Relaxed crystal structures

Ba11Sb10 (Immm), relaxed in r2SCAN+rVV10:
{"group": "Immm", "cell": {"a": 12.705, "b": 13.221, "c": 19.621}, "sites": [["Ba", "4i", 0, 0, 0.3513], ["Ba", "8l", 0, 0.2523, 0.1863], ["Ba", "8l", 0, 0.3225, 0.3892], ["Ba", "8m", 0.2499, 0, 0.196], ["Ba", "8m", 0.3269, 0, 0.4009], ["Ba", "8n", 0.1745, 0.1642, 0], ["Sb", "4e", 0.3861, 0, 0], ["Sb", "4g", 0, 0.348, 0], ["Sb", "4i", 0, 0, 0.1142], ["Sb", "4j", 0.5, 0, 0.2557], ["Sb", "8n", 0.3908, 0.3696, 0], ["Sb", "16o", 0.2142, 0.2111, 0.3152]]}

Ra11Sb10 (Immm), relaxed in r2SCAN+rVV10:
{"group": "Immm", "cell": {"a": 13.045, "b": 13.574, "c": 20.136}, "sites": [["Ra", "4i", 0, 0, 0.3512], ["Ra", "8l", 0, 0.252, 0.1858], ["Ra", "8l", 0, 0.321, 0.3891], ["Ra", "8m", 0.2506, 0, 0.1954], ["Ra", "8m", 0.3259, 0, 0.4007], ["Ra", "8n", 0.1742, 0.1632, 0], ["Sb", "4e", 0.388, 0, 0], ["Sb", "4g", 0, 0.3486, 0], ["Sb", "4i", 0, 0, 0.1134], ["Sb", "4j", 0.5, 0, 0.2563], ["Sb", "8n", 0.3932, 0.372, 0], ["Sb", "16o", 0.2148, 0.2114, 0.3136]]}

Sr11Sb10 (Immm), relaxed in r2SCAN+rVV10:
{"group": "Immm", "cell": {"a": 12.144, "b": 12.672, "c": 18.573}, "sites": [["Sr", "4i", 0, 0, 0.3486], ["Sr", "8l", 0, 0.2522, 0.187], ["Sr", "8l", 0, 0.329, 0.3908], ["Sr", "8m", 0.2485, 0, 0.1951], ["Sr", "8m", 0.3319, 0, 0.3988], ["Sr", "8n", 0.1747, 0.1671, 0], ["Sb", "4e", 0.3751, 0, 0], ["Sb", "4g", 0, 0.348, 0], ["Sb", "4i", 0, 0, 0.1182], ["Sb", "4j", 0.5, 0, 0.2527], ["Sb", "8n", 0.3862, 0.3664, 0], ["Sb", "16o", 0.2111, 0.2093, 0.3196]]}

Ba11Bi10 (Immm), relaxed in r2SCAN+rVV10:
{"group": "Immm", "cell": {"a": 12.955, "b": 13.505, "c": 19.76}, "sites": [["Ba", "4i", 0, 0, 0.3511], ["Ba", "8l", 0, 0.2518, 0.1876], ["Ba", "8l", 0, 0.3273, 0.3898], ["Ba", "8m", 0.2488, 0, 0.1966], ["Ba", "8m", 0.3303, 0, 0.4005], ["Ba", "8n", 0.1736, 0.1645, 0], ["Bi", "4e", 0.3794, 0, 0], ["Bi", "4g", 0, 0.3477, 0], ["Bi", "4i", 0, 0, 0.1155], ["Bi", "4j", 0.5, 0, 0.2552], ["Bi", "8n", 0.3861, 0.3661, 0], ["Bi", "16o", 0.2128, 0.2096, 0.3197]]}

Ra11Bi10 (Immm), relaxed in r2SCAN+rVV10:
{"group": "Immm", "cell": {"a": 13.298, "b": 13.837, "c": 20.343}, "sites": [["Ra", "4i", 0, 0, 0.3515], ["Ra", "8l", 0, 0.2515, 0.1872], ["Ra", "8l", 0, 0.325, 0.3896], ["Ra", "8m", 0.2494, 0, 0.196], ["Ra", "8m", 0.3285, 0, 0.4001], ["Ra", "8n", 0.1728, 0.1633, 0], ["Bi", "4e", 0.3818, 0, 0], ["Bi", "4g", 0, 0.3492, 0], ["Bi", "4i", 0, 0, 0.1144], ["Bi", "4j", 0.5, 0, 0.2556], ["Bi", "8n", 0.3886, 0.3694, 0], ["Bi", "16o", 0.2136, 0.2101, 0.3176]]}

Sr11Bi10 (Immm), relaxed in r2SCAN+rVV10:
{"group": "Immm", "cell": {"a": 12.66, "b": 13, "c": 18.359}, "sites": [["Sr", "4i", 0, 0, 0.3407], ["Sr", "8l", 0, 0.2514, 0.1897], ["Sr", "8l", 0, 0.3423, 0.396], ["Sr", "8m", 0.2501, 0, 0.19], ["Sr", "8m", 0.3361, 0, 0.397], ["Sr", "8n", 0.1667, 0.166, 0], ["Bi", "4e", 0.349, 0, 0], ["Bi", "4g", 0, 0.3497, 0], ["Bi", "4i", 0, 0, 0.1254], ["Bi", "4j", 0.5, 0, 0.2518], ["Bi", "8n", 0.3834, 0.3623, 0], ["Bi", "16o", 0.206, 0.2068, 0.3254]]}

Sr11Sb10 (Immm), relaxed in r2SCAN:
{"group": "Immm", "cell": {"a": 12.326, "b": 12.766, "c": 18.474}, "sites": [["Sr", "4i", 0, 0, 0.3448], ["Sr", "8l", 0, 0.2522, 0.1879], ["Sr", "8l", 0, 0.3334, 0.3928], ["Sr", "8m", 0.25, 0, 0.1927], ["Sr", "8m", 0.3334, 0, 0.3978], ["Sr", "8n", 0.171, 0.1664, 0], ["Sb", "4e", 0.3637, 0, 0], ["Sb", "4g", 0, 0.3488, 0], ["Sb", "4i", 0, 0, 0.1225], ["Sb", "4j", 0.5, 0, 0.2524], ["Sb", "8n", 0.3884, 0.3677, 0], ["Sb", "16o", 0.2101, 0.2092, 0.3199]]}
